Relaxed structures from a DFT study of these cases:
- tricarbonyl(trimethylenemethane)ruthenium adsorbed on a full inhibitor layer of 1-hexyne (bound by BuCCH → C6H9* + ½ H2; 6.3 per nm²) on bare Ru(0001)
- the reaction Ru(tmm)(CO)3 → Ru(tmm)(CO)2* + CO* (Ru(tmm)(CO)3 = tricarbonyl(trimethylenemethane)ruthenium) at a full inhibitor layer of 1-hexyne (bound by BuCCH → C6H9* + ½ H2; 6.3 per nm²) on bare Ru(0001)
- the reaction Ru(tmm)(CO)3 → C7H5O3Ru* + H* (by C-H scission; Ru(tmm)(CO)3 = tricarbonyl(trimethylenemethane)ruthenium) at a full inhibitor layer of 1-hexyne (bound by BuCCH → C6H9* + ½ H2; 6.3 per nm²) on bare Ru(0001)
- tricarbonyl(trimethylenemethane)ruthenium adsorbed on a full inhibitor layer of 1-hexyne (bound by BuCCH → C6H9* + ½ H2; 6.3 per nm²), less one molecule per cell, on bare Ru(0001)
- the reaction Ru(tmm)(CO)3 → C7H5O3Ru* + H* (by C-H scission; Ru(tmm)(CO)3 = tricarbonyl(trimethylenemethane)ruthenium) at a full inhibitor layer of 1-hexyne (bound by BuCCH → C6H9* + ½ H2; 6.3 per nm²), less one molecule per cell, on bare Ru(0001)
- the reaction Ru(tmm)(CO)3 → Ru(tmm)(CO)2* + CO* (Ru(tmm)(CO)3 = tricarbonyl(trimethylenemethane)ruthenium) at a full inhibitor layer of 1-hexyne (bound by BuCCH → C6H9* + ½ H2; 6.3 per nm²), less one molecule per cell, on bare Ru(0001)

They can include metastable forms and reference structures, such as a clean host or a free molecule. Learned potentials proposed many of the starting structures, and made any amorphous part.

A slab (C67H96O3Ru101), relaxed in r2SCAN+rVV10 with the first 50 atoms held:
267
Lattice="13.485 0 0 -6.7425 11.6784 0 0 0 32.5" pbc="T T F"
Ru 0 1.557 6
Ru 2.697 1.557 6
Ru 5.394 1.557 6
Ru 8.091 1.557 6
Ru 10.788 1.557 6
Ru -1.349 3.893 6
Ru 1.348 3.893 6
Ru 4.045 3.893 6
Ru 6.742 3.893 6
Ru 9.439 3.893 6
Ru -2.697 6.229 6
Ru 0 6.229 6
Ru 2.697 6.229 6
Ru 5.394 6.229 6
Ru 8.091 6.229 6
Ru -4.046 8.564 6
Ru -1.349 8.564 6
Ru 1.348 8.564 6
Ru 4.045 8.564 6
Ru 6.742 8.564 6
Ru -5.394 10.9 6
Ru -2.697 10.9 6
Ru 0 10.9 6
Ru 2.697 10.9 6
Ru 5.394 10.9 6
Ru 1.348 0.779 8.126
Ru 4.045 0.779 8.126
Ru 6.742 0.779 8.126
Ru 9.439 0.779 8.126
Ru 12.136 0.779 8.126
Ru 0 3.114 8.126
Ru 2.697 3.114 8.126
Ru 5.394 3.114 8.126
Ru 8.091 3.114 8.126
Ru 10.788 3.114 8.126
Ru -1.349 5.45 8.126
Ru 1.348 5.45 8.126
Ru 4.045 5.45 8.126
Ru 6.742 5.45 8.126
Ru 9.439 5.45 8.126
Ru -2.697 7.786 8.126
Ru 0 7.786 8.126
Ru 2.697 7.786 8.126
Ru 5.394 7.786 8.126
Ru 8.091 7.786 8.126
Ru -4.046 10.121 8.126
Ru -1.349 10.121 8.126
Ru 1.348 10.121 8.126
Ru 4.045 10.121 8.126
Ru 6.742 10.121 8.126
Ru 8.084 1.548 10.223
Ru 2.702 1.563 10.221
Ru 5.405 1.551 10.223
Ru 10.79 1.558 10.219
Ru -1.337 3.887 10.22
Ru 1.343 3.883 10.226
Ru 4.046 3.896 10.222
Ru 9.445 3.899 10.212
Ru -2.695 6.234 10.213
Ru 2.702 6.233 10.221
Ru 5.404 6.221 10.223
Ru 8.084 6.221 10.22
Ru -4.04 8.57 10.212
Ru -1.335 8.559 10.219
Ru 1.344 8.556 10.228
Ru 4.046 8.568 10.221
Ru -5.401 10.893 10.22
Ru -2.693 10.907 10.215
Ru 2.703 10.904 10.222
Ru 5.404 10.893 10.228
Ru -0.002 1.587 10.275
Ru 6.741 3.925 10.268
Ru 0.005 6.26 10.27
Ru 6.743 8.596 10.27
Ru 0.007 10.931 10.274
Ru 4.072 0.719 12.322
Ru 9.414 0.723 12.319
Ru 1.385 0.77 12.33
Ru 12.099 0.766 12.348
Ru 2.676 3.052 12.33
Ru 5.362 3.103 12.338
Ru 8.131 3.116 12.32
Ru 10.813 3.057 12.306
Ru -1.381 5.447 12.328
Ru 1.388 5.438 12.333
Ru 4.071 5.387 12.324
Ru 9.42 5.396 12.309
Ru -2.667 7.73 12.306
Ru 2.678 7.724 12.328
Ru 5.363 7.772 12.335
Ru 8.133 7.786 12.325
Ru -4.063 10.066 12.306
Ru -1.378 10.117 12.33
Ru 1.392 10.112 12.343
Ru 4.073 10.058 12.329
Ru 6.746 0.668 12.607
Ru -0.005 3.002 12.597
Ru 6.751 5.34 12.593
Ru 0.003 7.677 12.596
Ru 6.75 10.011 12.595
C 5.23 1.792 13.742
C 8.259 1.827 13.725
C -1.517 4.139 13.723
C 1.506 4.128 13.738
C 5.237 6.455 13.736
C 8.261 6.485 13.723
C -1.509 8.81 13.726
C -5.223 11.141 13.729
C 1.518 8.804 13.751
C 5.238 11.124 13.752
C 8.321 5.213 14.146
C -1.572 7.536 14.145
C -5.147 9.866 14.143
C 5.179 0.519 14.166
C 8.301 0.56 14.163
C -1.586 2.868 14.151
C 1.538 2.854 14.159
C 5.197 5.182 14.158
C 1.55 7.524 14.158
C 5.204 9.845 14.163
H 2.359 1.323 15.342
H 4.373 3.646 15.336
H 2.371 5.967 15.31
H 4.433 8.253 15.302
H 10.6 1.869 15.447
C 1.614 2.115 15.448
H 9.602 4.184 15.435
C 5.118 4.439 15.445
C 8.565 4.54 15.449
H -2.85 6.501 15.432
C -1.81 6.849 15.442
C 1.638 6.768 15.436
H -3.874 8.763 15.383
C 5.141 9.074 15.436
C -4.893 9.165 15.43
H -2.469 10.717 15.363
H 2.886 11.296 15.445
H 12.229 1.285 15.536
C 11.643 2.206 15.46
H 7.963 3.63 15.517
H -1.216 5.932 15.491
H 7.958 8.277 15.499
C -1.677 11.466 15.459
C 1.832 11.589 15.472
H 0.672 1.578 15.593
H 6.061 3.904 15.59
H 0.69 6.243 15.588
H 6.105 8.578 15.578
H 1.279 10.649 15.552
H -0.763 10.881 15.606
H 8.85 1.753 16.557
H 1.338 3.904 16.639
H -2.185 4.025 16.565
H 8.939 6.341 16.575
H -2.157 8.635 16.6
H -4.374 10.894 16.61
C 4.809 0.667 16.683
C 8.319 0.803 16.687
H 3.787 1.049 16.656
H 7.261 1.062 16.739
H 5.451 1.554 16.654
C 1.914 2.973 16.677
C -1.601 3.105 16.671
H 2.964 3.274 16.667
H -0.557 3.423 16.692
C 4.814 5.288 16.68
C 8.337 5.432 16.667
H 3.766 5.59 16.666
H 7.298 5.769 16.688
H 5.394 6.217 16.653
C 1.969 7.6 16.673
C -1.562 7.718 16.671
H 3.023 7.88 16.655
H -0.522 8.05 16.686
H 1.408 8.541 16.662
C 4.786 9.876 16.687
C -5.054 10.038 16.671
H 3.714 10.074 16.691
H 7.421 10.46 16.699
H 5.285 10.853 16.67
H 10.446 2.162 17.934
H 4.571 3.566 17.94
H 9.746 4.427 17.916
H 2.194 5.873 17.932
H -2.959 6.686 17.917
C 1.659 6.827 17.949
H 8.088 8.338 17.942
H -3.745 8.87 17.895
H 6.229 8.91 17.939
C -4.772 9.238 17.936
H 3.108 11.673 17.941
C 8.77 0.142 17.984
H 2.139 1.261 17.96
H 12.025 1.434 18.016
H 0.544 1.946 17.964
C 1.603 2.216 17.963
C 11.509 2.402 17.969
H 8.144 3.751 17.986
H 6.173 4.237 17.956
C 5.116 4.515 17.959
C 8.69 4.701 17.955
H -1.355 6.015 17.962
H 0.6 6.563 17.951
C -1.903 6.965 17.95
H 4.666 8.147 17.956
C 5.16 9.125 17.958
H -2.344 10.679 17.975
H -0.677 11.188 17.985
C -1.705 11.569 17.975
H 1.59 10.815 18.051
C 4.778 0.707 19.234
C 8.424 0.932 19.238
H 5.338 1.646 19.217
H 8.851 1.937 19.21
C 1.938 2.991 19.229
C -1.677 3.202 19.23
H 1.466 3.978 19.223
C 4.786 5.27 19.238
C 8.415 5.491 19.226
C 2.005 7.591 19.217
C -1.617 7.739 19.229
H 1.559 8.589 19.2
C 4.812 9.875 19.235
C -4.981 10.024 19.222
H 5.236 10.884 19.227
H 3.724 0.968 19.33
H 3.012 3.148 19.33
H -0.626 3.487 19.278
H -2.264 4.122 19.269
H 7.367 5.784 19.29
H 5.257 6.257 19.25
H 9.011 6.406 19.268
H 3.082 7.713 19.327
H -0.574 8.05 19.278
H -2.223 8.646 19.297
H -5.994 10.428 19.279
H -4.29 10.868 19.282
H 7.346 1.035 19.359
H 3.713 5.423 19.35
H 3.732 9.978 19.36
H 5.069 0.157 20.131
H 8.812 0.441 20.133
H 1.594 2.464 20.123
H 11.578 2.623 20.127
H 5.134 4.729 20.122
H 8.651 4.903 20.116
H -1.828 7.135 20.115
H 1.638 7.077 20.11
H -4.819 9.4 20.104
H 5.204 9.36 20.116
O 0.278 10.041 21.061
O 11.211 0.337 21.775
C 1.184 9.99 21.758
O 4.042 7.414 22.007
C 3.77 11.214 22.197
C 3.499 8.363 22.347
Ru 2.62 9.925 23.021
H 0.628 11.441 24.399
C 1.698 11.319 24.513
H 0.397 8.986 24.553
H 9.008 0.549 24.671
C 1.473 8.92 24.664
H 1.864 7.949 24.94
C 3.622 9.956 25.024
C 2.199 10.091 25.049
H 4.233 10.833 25.194
H 4.061 9.007 25.306

A slab (C61H87O3Ru101), relaxed in r2SCAN+rVV10 with the first 50 atoms held:
252
Lattice="13.485 0 0 -6.7425 11.6784 0 0 0 32.5" pbc="T T F"
Ru 0 1.557 6
Ru 2.697 1.557 6
Ru 5.394 1.557 6
Ru 8.091 1.557 6
Ru 10.788 1.557 6
Ru -1.349 3.893 6
Ru 1.348 3.893 6
Ru 4.045 3.893 6
Ru 6.742 3.893 6
Ru 9.439 3.893 6
Ru -2.697 6.229 6
Ru 0 6.229 6
Ru 2.697 6.229 6
Ru 5.394 6.229 6
Ru 8.091 6.229 6
Ru -4.046 8.564 6
Ru -1.349 8.564 6
Ru 1.348 8.564 6
Ru 4.045 8.564 6
Ru 6.742 8.564 6
Ru -5.394 10.9 6
Ru -2.697 10.9 6
Ru 0 10.9 6
Ru 2.697 10.9 6
Ru 5.394 10.9 6
Ru 1.348 0.779 8.126
Ru 4.045 0.779 8.126
Ru 6.742 0.779 8.126
Ru 9.439 0.779 8.126
Ru 12.136 0.779 8.126
Ru 0 3.114 8.126
Ru 2.697 3.114 8.126
Ru 5.394 3.114 8.126
Ru 8.091 3.114 8.126
Ru 10.788 3.114 8.126
Ru -1.349 5.45 8.126
Ru 1.348 5.45 8.126
Ru 4.045 5.45 8.126
Ru 6.742 5.45 8.126
Ru 9.439 5.45 8.126
Ru -2.697 7.786 8.126
Ru 0 7.786 8.126
Ru 2.697 7.786 8.126
Ru 5.394 7.786 8.126
Ru 8.091 7.786 8.126
Ru -4.046 10.121 8.126
Ru -1.349 10.121 8.126
Ru 1.348 10.121 8.126
Ru 4.045 10.121 8.126
Ru 6.742 10.121 8.126
Ru 5.403 1.549 10.225
Ru 2.7 1.567 10.221
Ru 8.085 1.552 10.226
Ru -1.339 3.901 10.221
Ru 1.354 3.889 10.232
Ru 4.043 3.905 10.224
Ru 9.44 3.906 10.221
Ru -2.683 6.229 10.229
Ru 2.701 6.228 10.22
Ru 5.403 6.229 10.223
Ru 8.08 6.227 10.221
Ru -4.043 8.575 10.224
Ru -1.338 8.561 10.226
Ru 1.338 8.566 10.227
Ru 4.055 8.571 10.206
Ru -5.403 10.9 10.228
Ru -2.698 10.905 10.223
Ru 2.698 10.906 10.23
Ru 5.404 10.9 10.201
Ru -0.001 1.561 10.262
Ru 10.798 1.556 10.256
Ru 6.749 3.932 10.272
Ru -0.001 6.25 10.284
Ru 6.748 8.601 10.272
Ru 0.008 10.924 10.283
Ru 4.053 0.73 12.318
Ru 9.408 0.716 12.342
Ru 0.094 3.069 12.346
Ru 2.656 3.112 12.281
Ru 5.367 3.139 12.325
Ru 8.133 3.111 12.343
Ru 10.749 3.072 12.312
Ru 1.421 5.417 12.292
Ru 4.039 5.377 12.331
Ru 9.404 5.414 12.309
Ru -2.683 7.72 12.316
Ru 2.703 7.738 12.294
Ru 5.359 7.801 12.341
Ru 8.125 7.786 12.335
Ru -4.069 10.069 12.34
Ru 4.08 10.088 12.301
Ru 1.396 0.82 12.35
Ru -1.37 5.421 12.388
Ru -1.386 10.121 12.352
Ru 1.392 10.088 12.382
Ru 12.12 0.903 12.455
Ru 6.739 0.669 12.585
Ru 6.764 5.354 12.607
Ru -0.002 7.663 12.56
Ru 6.741 10.03 12.597
C -1.333 3.893 13.613
C 5.255 1.817 13.678
C 8.243 1.777 13.734
C 5.216 6.473 13.713
C 1.513 8.688 13.75
C -1.51 8.781 13.713
C 5.234 11.127 13.694
C 8.257 6.483 13.754
C -5.214 11.188 13.755
C -1.303 2.565 14.009
C 5.145 0.553 14.134
C 5.182 5.196 14.14
C 1.573 7.371 14.066
C -1.536 7.492 14.121
C 8.249 0.495 14.154
C 8.358 5.219 14.183
C -5.208 9.906 14.161
C 5.13 9.878 14.164
H 2.717 5.954 15.113
H 1.011 5.644 15.168
C 1.751 6.454 15.234
H 9.639 3.985 15.283
H -4.392 8.365 15.346
C 12.18 2.031 15.417
C 8.664 4.469 15.435
H 3.787 8.853 15.383
C -5.174 9.125 15.43
C 4.857 0.059 15.505
H 12.774 1.115 15.451
H 7.963 3.637 15.541
H 4.103 4.03 15.527
C 5.067 4.55 15.477
H -2.517 6.2 15.478
C -1.654 6.873 15.472
H 7.384 8.548 15.496
C 4.806 9.248 15.474
H -2.206 10.694 15.48
H 0.725 10.741 15.498
H 2.451 10.886 15.542
C 1.533 11.478 15.474
H 11.148 1.723 15.639
H 5.823 3.763 15.569
H 5.43 8.366 15.642
H -0.793 6.227 15.661
H 2.814 0.7 15.772
H 3.978 1.993 15.823
H 5.772 0.095 16.104
C 3.804 0.967 16.155
H 0.252 3.198 16.341
H -1.331 3.959 16.393
H 6.037 6.209 16.439
H -2.684 8.514 16.412
H -0.951 8.656 16.442
H 4.326 11.124 16.425
H 7.382 1.502 16.456
C -0.817 2.996 16.493
C 5.186 5.546 16.628
H 4.31 6.204 16.642
H 9.253 6.216 16.583
C 1.692 7.109 16.611
C -1.768 7.935 16.563
C 8.171 0.765 16.656
H 9.103 1.34 16.734
C 8.702 5.282 16.732
H 0.809 7.748 16.69
H 2.556 7.77 16.723
C -4.984 9.949 16.699
C 4.888 10.213 16.657
H -5.599 10.854 16.651
H -3.95 10.294 16.759
H 5.924 10.535 16.799
H 7.694 5.573 17.021
H 0.808 5.433 17.617
H 2.553 5.41 17.616
C 3.819 0.945 17.674
H 10.422 4.406 17.668
C 1.689 6.075 17.729
H 8.98 3.426 17.77
C 9.343 4.457 17.845
H 7.136 8.754 17.844
H 3.297 9.343 17.796
H 1.692 1.275 17.875
C -1.056 2.415 17.883
H 2.646 2.753 17.898
H 6.225 4.202 17.94
C 4.35 9.605 17.945
H 0.168 11.233 17.909
C 7.883 0.059 17.975
H -0.575 1.431 17.952
H 4.758 1.385 18.034
H 11.355 2.224 18.002
C 5.347 4.862 17.979
C -1.753 7.366 17.972
H -4.676 8.275 18.021
C 8.152 9.151 17.95
H -2.93 11.594 18.046
H -2.643 6.75 18.124
H -0.901 6.69 18.085
H 1.879 10.945 18.135
C 2.629 1.711 18.231
H 4.49 4.204 18.165
H 4.866 8.659 18.152
H 6.328 6.539 18.938
H -0.773 9.047 18.928
H -2.526 9.159 18.904
H 3.983 11.496 18.939
H 7.136 1.8 19.033
C -0.571 3.305 19.019
H 0.51 3.46 18.965
H -1.047 4.289 18.979
C -1.693 8.463 19.024
C 5.491 5.858 19.12
C 1.703 6.705 19.115
C 4.471 10.539 19.141
H -5.857 10.88 19.141
C 7.883 1.011 19.163
H 4.587 6.461 19.222
H 2.587 7.333 19.248
C -5.242 9.982 19.224
H 8.856 1.498 19.277
H 2.603 1.707 19.322
C 9.067 4.97 19.252
H 0.83 7.342 19.269
H 9.309 6.032 19.354
H -4.219 10.312 19.416
H 5.515 10.75 19.376
H 8.014 4.853 19.51
H 1.712 5.947 19.901
H -0.796 2.863 19.993
H 9.656 4.424 19.994
H -1.734 8.065 20.04
H 4.009 10.111 20.033
H 7.658 0.489 20.095
H 5.663 5.361 20.076
H 7.902 9.423 20.099
O -1.841 11.4 20.645
O 3.371 4.065 20.984
C 4.232 0.367 21.31
O 0.405 0.612 21.475
C 3.291 3.065 21.535
C 1.451 0.913 21.829
Ru 3.168 1.421 22.503
H 5.623 1.152 23.939
C 4.785 1.835 24
H 5.032 2.885 24.096
C 3.23 0.005 24.241
H -2.71 10.959 24.186
C 2.456 2.281 24.445
C 3.55 1.365 24.546
H -4.483 11.299 24.526
H 2.652 3.341 24.552
H 1.468 1.948 24.736

A slab (C61H87O3Ru101), relaxed in r2SCAN+rVV10 with the first 50 atoms held:
252
Lattice="13.485 0 0 -6.7425 11.6784 0 0 0 32.5" pbc="T T F"
Ru 0 1.557 6
Ru 2.697 1.557 6
Ru 5.394 1.557 6
Ru 8.091 1.557 6
Ru 10.788 1.557 6
Ru -1.349 3.893 6
Ru 1.348 3.893 6
Ru 4.045 3.893 6
Ru 6.742 3.893 6
Ru 9.439 3.893 6
Ru -2.697 6.229 6
Ru 0 6.229 6
Ru 2.697 6.229 6
Ru 5.394 6.229 6
Ru 8.091 6.229 6
Ru -4.046 8.564 6
Ru -1.349 8.564 6
Ru 1.348 8.564 6
Ru 4.045 8.564 6
Ru 6.742 8.564 6
Ru -5.394 10.9 6
Ru -2.697 10.9 6
Ru 0 10.9 6
Ru 2.697 10.9 6
Ru 5.394 10.9 6
Ru 1.348 0.779 8.126
Ru 4.045 0.779 8.126
Ru 6.742 0.779 8.126
Ru 9.439 0.779 8.126
Ru 12.136 0.779 8.126
Ru 0 3.114 8.126
Ru 2.697 3.114 8.126
Ru 5.394 3.114 8.126
Ru 8.091 3.114 8.126
Ru 10.788 3.114 8.126
Ru -1.349 5.45 8.126
Ru 1.348 5.45 8.126
Ru 4.045 5.45 8.126
Ru 6.742 5.45 8.126
Ru 9.439 5.45 8.126
Ru -2.697 7.786 8.126
Ru 0 7.786 8.126
Ru 2.697 7.786 8.126
Ru 5.394 7.786 8.126
Ru 8.091 7.786 8.126
Ru -4.046 10.121 8.126
Ru -1.349 10.121 8.126
Ru 1.348 10.121 8.126
Ru 4.045 10.121 8.126
Ru 6.742 10.121 8.126
Ru 5.402 1.549 10.224
Ru 2.7 1.565 10.223
Ru 8.084 1.551 10.227
Ru -1.34 3.899 10.221
Ru 1.354 3.888 10.231
Ru 4.042 3.904 10.224
Ru 9.439 3.904 10.22
Ru -2.685 6.227 10.227
Ru 2.699 6.227 10.22
Ru 5.402 6.227 10.222
Ru 8.08 6.227 10.22
Ru -4.043 8.575 10.223
Ru -1.339 8.559 10.225
Ru 1.337 8.565 10.228
Ru 4.054 8.57 10.207
Ru -5.403 10.899 10.229
Ru -2.698 10.905 10.224
Ru 2.697 10.905 10.23
Ru 5.404 10.899 10.202
Ru -0.001 1.561 10.26
Ru 10.796 1.554 10.253
Ru 6.748 3.931 10.272
Ru -0.001 6.249 10.283
Ru 6.747 8.6 10.272
Ru 0.006 10.925 10.286
Ru 4.055 0.726 12.32
Ru 9.407 0.714 12.342
Ru 0.089 3.066 12.346
Ru 2.654 3.109 12.281
Ru 5.364 3.14 12.327
Ru 8.132 3.11 12.342
Ru 10.752 3.068 12.311
Ru 1.419 5.413 12.291
Ru 4.037 5.376 12.33
Ru 9.405 5.412 12.309
Ru -2.682 7.719 12.314
Ru 2.7 7.736 12.296
Ru 5.358 7.801 12.34
Ru 8.124 7.784 12.335
Ru -4.071 10.068 12.341
Ru 4.077 10.085 12.301
Ru 1.394 0.819 12.351
Ru 12.118 0.897 12.448
Ru -1.371 5.419 12.381
Ru -1.388 10.117 12.351
Ru 1.39 10.086 12.381
Ru 6.739 0.667 12.588
Ru 6.765 5.352 12.605
Ru -0.004 7.66 12.561
Ru 6.74 10.027 12.597
C -1.335 3.901 13.616
C 5.253 1.817 13.678
C 8.244 1.78 13.735
C 5.215 6.471 13.71
C -1.512 8.78 13.717
C 5.232 11.126 13.693
C 8.259 6.481 13.754
C 1.509 8.689 13.751
C -5.215 11.188 13.757
C -1.308 2.575 14.01
C 5.152 0.553 14.136
C 5.185 5.193 14.135
C 1.567 7.373 14.07
C -1.542 7.49 14.119
C 8.252 0.5 14.159
C 8.357 5.217 14.183
C -5.211 9.906 14.163
C 5.127 9.876 14.162
H 2.72 5.96 15.111
H 1.017 5.635 15.159
C 1.749 6.451 15.233
H 9.637 3.985 15.287
H -4.391 8.367 15.345
H 12.768 1.121 15.446
C 12.166 2.032 15.414
C 8.66 4.466 15.435
H 3.79 8.847 15.387
C -5.174 9.125 15.432
C 4.871 0.066 15.512
H 7.961 3.631 15.534
H 4.112 4.031 15.534
C 5.072 4.557 15.478
H -2.525 6.176 15.451
C -1.663 6.85 15.459
H 7.385 8.547 15.5
C 4.808 9.249 15.473
H -2.177 10.695 15.496
H 0.729 10.746 15.502
H 2.455 10.889 15.545
C 1.538 11.483 15.478
H 11.135 1.714 15.625
H 5.834 3.777 15.579
H -0.802 6.201 15.637
H 5.438 8.371 15.644
H 2.821 0.69 15.76
H 3.974 1.992 15.822
H 5.785 0.122 16.11
C 3.805 0.964 16.153
H 0.221 3.209 16.352
H -1.371 3.953 16.404
H 6.037 6.227 16.425
H -2.705 8.458 16.446
H 4.324 11.127 16.417
H 7.393 1.509 16.461
C -0.846 2.994 16.498
H -0.972 8.617 16.47
C 5.183 5.569 16.615
H 4.31 6.229 16.61
H 9.259 6.197 16.598
C 1.682 7.09 16.618
C -1.782 7.885 16.575
C 8.178 0.767 16.663
H 9.112 1.338 16.745
C 8.688 5.274 16.733
H 0.787 7.71 16.708
H 2.533 7.767 16.737
C -4.981 9.949 16.701
C 4.888 10.219 16.653
H -5.591 10.858 16.65
H -3.945 10.289 16.76
H 5.923 10.543 16.792
H 7.679 5.586 17.003
H 0.84 5.376 17.598
H 2.584 5.397 17.589
C 3.8 0.946 17.672
H 10.365 4.345 17.693
C 1.705 6.038 17.719
H 1.67 1.266 17.821
H 8.89 3.415 17.783
H 3.299 9.349 17.796
H -0.596 1.421 17.946
C -1.084 2.401 17.884
H 2.616 2.746 17.884
C 9.287 4.434 17.858
H 7.127 8.776 17.853
C 4.352 9.613 17.943
H 0.168 11.234 17.911
C 7.882 0.062 17.981
H 4.731 1.397 18.045
H 11.328 2.202 18
H 6.199 4.239 17.961
C 5.325 4.904 17.977
H -0.884 6.606 18.046
C -1.75 7.27 17.964
H -4.692 8.271 18.02
C 8.15 9.157 17.954
H -2.943 11.596 18.048
H -2.626 6.63 18.096
H 1.878 10.95 18.147
C 2.594 1.7 18.209
H 4.46 4.253 18.155
H 4.87 8.669 18.151
H 6.308 6.583 18.931
H 3.985 11.505 18.935
H 7.125 1.802 19.034
C -0.604 3.286 19.026
H 0.476 3.445 18.97
H -1.085 4.268 18.993
H -0.808 8.945 18.966
H -2.562 8.999 18.98
C 5.456 5.918 19.104
C 1.709 6.64 19.118
C -1.705 8.327 19.055
C 4.476 10.549 19.137
C 7.875 1.015 19.169
H 4.561 6.539 19.17
H 2.554 7.32 19.25
C -5.222 9.983 19.229
H -5.828 10.89 19.16
H 8.845 1.505 19.287
H 2.544 1.684 19.297
C 9.015 4.963 19.26
H 0.8 7.216 19.304
H 9.292 6.016 19.36
H -4.193 10.301 19.412
H 5.521 10.762 19.367
H 7.956 4.883 19.509
H 1.777 5.869 19.889
H -0.824 2.836 19.997
H 9.578 4.401 20.01
H 4.018 10.121 20.032
H 7.648 0.492 20.1
H 5.598 5.439 20.075
H -1.712 7.89 20.056
H 7.928 9.423 20.105
H 4.783 3.054 20.232
H 3.105 3.693 20.615
O -1.659 11.121 20.611
C 4.021 3.244 20.979
C 4.541 0.198 21.278
O 0.813 0.917 21.589
C 1.897 1.124 21.89
H 6.356 2.541 22.049
C 4.42 3.477 22.331
Ru 3.707 1.522 22.373
C 5.56 2.727 22.759
H 2.413 4.001 22.964
C 3.346 3.547 23.272
H 5.848 2.764 23.802
C 3.725 0.521 24.004
H 3.58 3.607 24.328
O -2.998 11.631 24.996
